Relaxed structures from a DFT study of CH2NCCH adsorbed on Ru(10-11)

They can include metastable forms and reference structures, such as a clean host or a free molecule. Learned potentials proposed many of the starting structures, and made any amorphous part.

A slab (C3H3NRu56), relaxed in rev-vdW-DF2 with the first 28 atoms held:
63
Lattice="9.7555 0 0 -4.8777 9.4871 0 0 0 22.5" pbc="T T F"
Ru 3.493 0 6
Ru 8.371 1.355 6
Ru 3.493 2.711 6
Ru -1.385 4.066 6
Ru 3.493 5.421 6
Ru -1.385 6.777 6
Ru 3.493 8.132 6
Ru 0.866 0 6.343
Ru 5.743 1.355 6.343
Ru 0.866 2.711 6.343
Ru 5.744 4.066 6.343
Ru 0.866 5.421 6.343
Ru 5.744 6.777 6.343
Ru 0.866 8.132 6.343
Ru 7.241 0 8.058
Ru 2.363 1.355 8.058
Ru 7.241 2.711 8.058
Ru 2.363 4.066 8.058
Ru -2.515 5.421 8.058
Ru 2.363 6.777 8.058
Ru -2.515 8.132 8.058
Ru 4.614 0 8.401
Ru -0.264 1.355 8.401
Ru 4.614 2.711 8.401
Ru -0.264 4.066 8.401
Ru 4.614 5.421 8.401
Ru -0.264 6.777 8.401
Ru 4.614 8.132 8.401
Ru 1.237 0.021 10.132
Ru 6.087 1.357 10.15
Ru 6.132 4.058 10.102
Ru 1.214 2.723 10.153
Ru 1.227 5.435 10.178
Ru 6.119 6.772 10.16
Ru 1.23 8.131 10.162
Ru 3.468 1.368 10.495
Ru 8.353 2.701 10.485
Ru 3.474 4.083 10.485
Ru -1.395 5.409 10.461
Ru 3.463 6.784 10.468
Ru -1.411 8.139 10.486
Ru 3.481 9.482 10.486
Ru 0.121 1.37 12.141
Ru 5.003 2.722 12.135
Ru 0.111 4.077 12.149
Ru 0.078 6.781 12.139
Ru 5.036 8.177 12.145
Ru 0.144 9.482 12.143
Ru 4.995 5.394 12.164
Ru 2.374 0.073 12.434
Ru 7.212 1.366 12.422
Ru 2.33 2.716 12.421
Ru 7.216 4.058 12.413
Ru 2.369 5.386 12.55
Ru 2.349 8.209 12.521
Ru -2.528 6.786 12.55
C 4.508 6.717 13.608
N 3.136 6.85 13.917
C 5.739 7.308 13.973
C 2.416 5.889 14.641
H -3.793 7.782 14.938
H 1.475 6.24 15.067
H 3.007 5.185 15.236

A slab (C3H3NRu56), relaxed in rev-vdW-DF2 with the first 28 atoms held:
63
Lattice="9.7555 0 0 -4.8777 9.4871 0 0 0 22.5" pbc="T T F"
Ru 3.493 0 6
Ru 8.371 1.355 6
Ru 3.493 2.711 6
Ru -1.385 4.066 6
Ru 3.493 5.421 6
Ru -1.385 6.777 6
Ru 3.493 8.132 6
Ru 0.866 0 6.343
Ru 5.743 1.355 6.343
Ru 0.866 2.711 6.343
Ru 5.744 4.066 6.343
Ru 0.866 5.421 6.343
Ru 5.744 6.777 6.343
Ru 0.866 8.132 6.343
Ru 7.241 0 8.058
Ru 2.363 1.355 8.058
Ru 7.241 2.711 8.058
Ru 2.363 4.066 8.058
Ru -2.515 5.421 8.058
Ru 2.363 6.777 8.058
Ru -2.515 8.132 8.058
Ru 4.614 0 8.401
Ru -0.264 1.355 8.401
Ru 4.614 2.711 8.401
Ru -0.264 4.066 8.401
Ru 4.614 5.421 8.401
Ru -0.264 6.777 8.401
Ru 4.614 8.132 8.401
Ru 1.234 5.44 10.135
Ru 6.085 6.777 10.15
Ru -3.62 9.477 10.097
Ru 6.113 1.367 10.167
Ru 1.245 2.703 10.163
Ru 6.1 4.065 10.173
Ru 1.216 8.141 10.153
Ru 8.356 0.012 10.482
Ru 3.484 1.341 10.458
Ru 8.341 2.712 10.473
Ru 3.47 4.073 10.488
Ru -1.404 5.414 10.488
Ru 3.473 6.787 10.489
Ru -1.404 8.121 10.493
Ru 5.006 0.019 12.142
Ru 4.958 2.702 12.138
Ru 0.166 4.11 12.136
Ru 0.122 6.79 12.14
Ru 5.001 8.143 12.136
Ru 0.117 1.328 12.164
Ru 5.006 5.425 12.151
Ru 2.373 5.499 12.432
Ru -2.55 6.801 12.419
Ru 2.336 8.147 12.425
Ru -2.543 9.483 12.412
Ru 7.217 1.299 12.529
Ru 7.263 4.12 12.536
Ru 2.35 2.718 12.557
C -0.37 2.637 13.61
N 8.017 2.672 13.913
C 0.848 3.258 13.973
C 7.372 3.673 14.648
H 1.078 3.735 14.935
H 6.43 3.379 15.113
H -1.74 4.359 15.21

A slab (C3H3NRu56), relaxed in rev-vdW-DF2 with the first 28 atoms held:
63
Lattice="9.7555 0 0 -4.8777 9.4871 0 0 0 22.5" pbc="T T F"
Ru 3.493 0 6
Ru 8.371 1.355 6
Ru 3.493 2.711 6
Ru -1.385 4.066 6
Ru 3.493 5.421 6
Ru -1.385 6.777 6
Ru 3.493 8.132 6
Ru 0.866 0 6.343
Ru 5.743 1.355 6.343
Ru 0.866 2.711 6.343
Ru 5.744 4.066 6.343
Ru 0.866 5.421 6.343
Ru 5.744 6.777 6.343
Ru 0.866 8.132 6.343
Ru 7.241 0 8.058
Ru 2.363 1.355 8.058
Ru 7.241 2.711 8.058
Ru 2.363 4.066 8.058
Ru -2.515 5.421 8.058
Ru 2.363 6.777 8.058
Ru -2.515 8.132 8.058
Ru 4.614 0 8.401
Ru -0.264 1.355 8.401
Ru 4.614 2.711 8.401
Ru -0.264 4.066 8.401
Ru 4.614 5.421 8.401
Ru -0.264 6.777 8.401
Ru 4.614 8.132 8.401
Ru 1.214 0.002 10.148
Ru 1.243 2.706 10.114
Ru 6.111 4.082 10.141
Ru 6.107 6.769 10.143
Ru 1.233 8.14 10.147
Ru 6.095 1.363 10.155
Ru 1.223 5.422 10.181
Ru 8.349 0.011 10.483
Ru 3.475 1.341 10.484
Ru -1.402 2.726 10.486
Ru 3.463 4.054 10.461
Ru -1.393 5.431 10.501
Ru 3.461 6.782 10.46
Ru -1.387 8.109 10.505
Ru 5.008 0.029 12.144
Ru 0.126 1.354 12.146
Ru 4.992 2.72 12.133
Ru 4.982 5.426 12.121
Ru 5.026 8.121 12.126
Ru 0.118 4.075 12.203
Ru 0.177 6.802 12.234
Ru 2.339 0.014 12.418
Ru 7.221 1.366 12.428
Ru 2.324 2.703 12.412
Ru 2.392 8.203 12.428
Ru 7.186 3.987 12.496
Ru 2.461 5.43 12.517
Ru -2.55 6.834 12.498
C -0.498 5.376 13.704
C -1.912 5.377 13.871
N 0.442 6.181 14.278
C 1.744 5.678 14.515
H -2.377 5.449 14.867
H 1.755 4.689 14.999
H 2.378 6.414 15.028
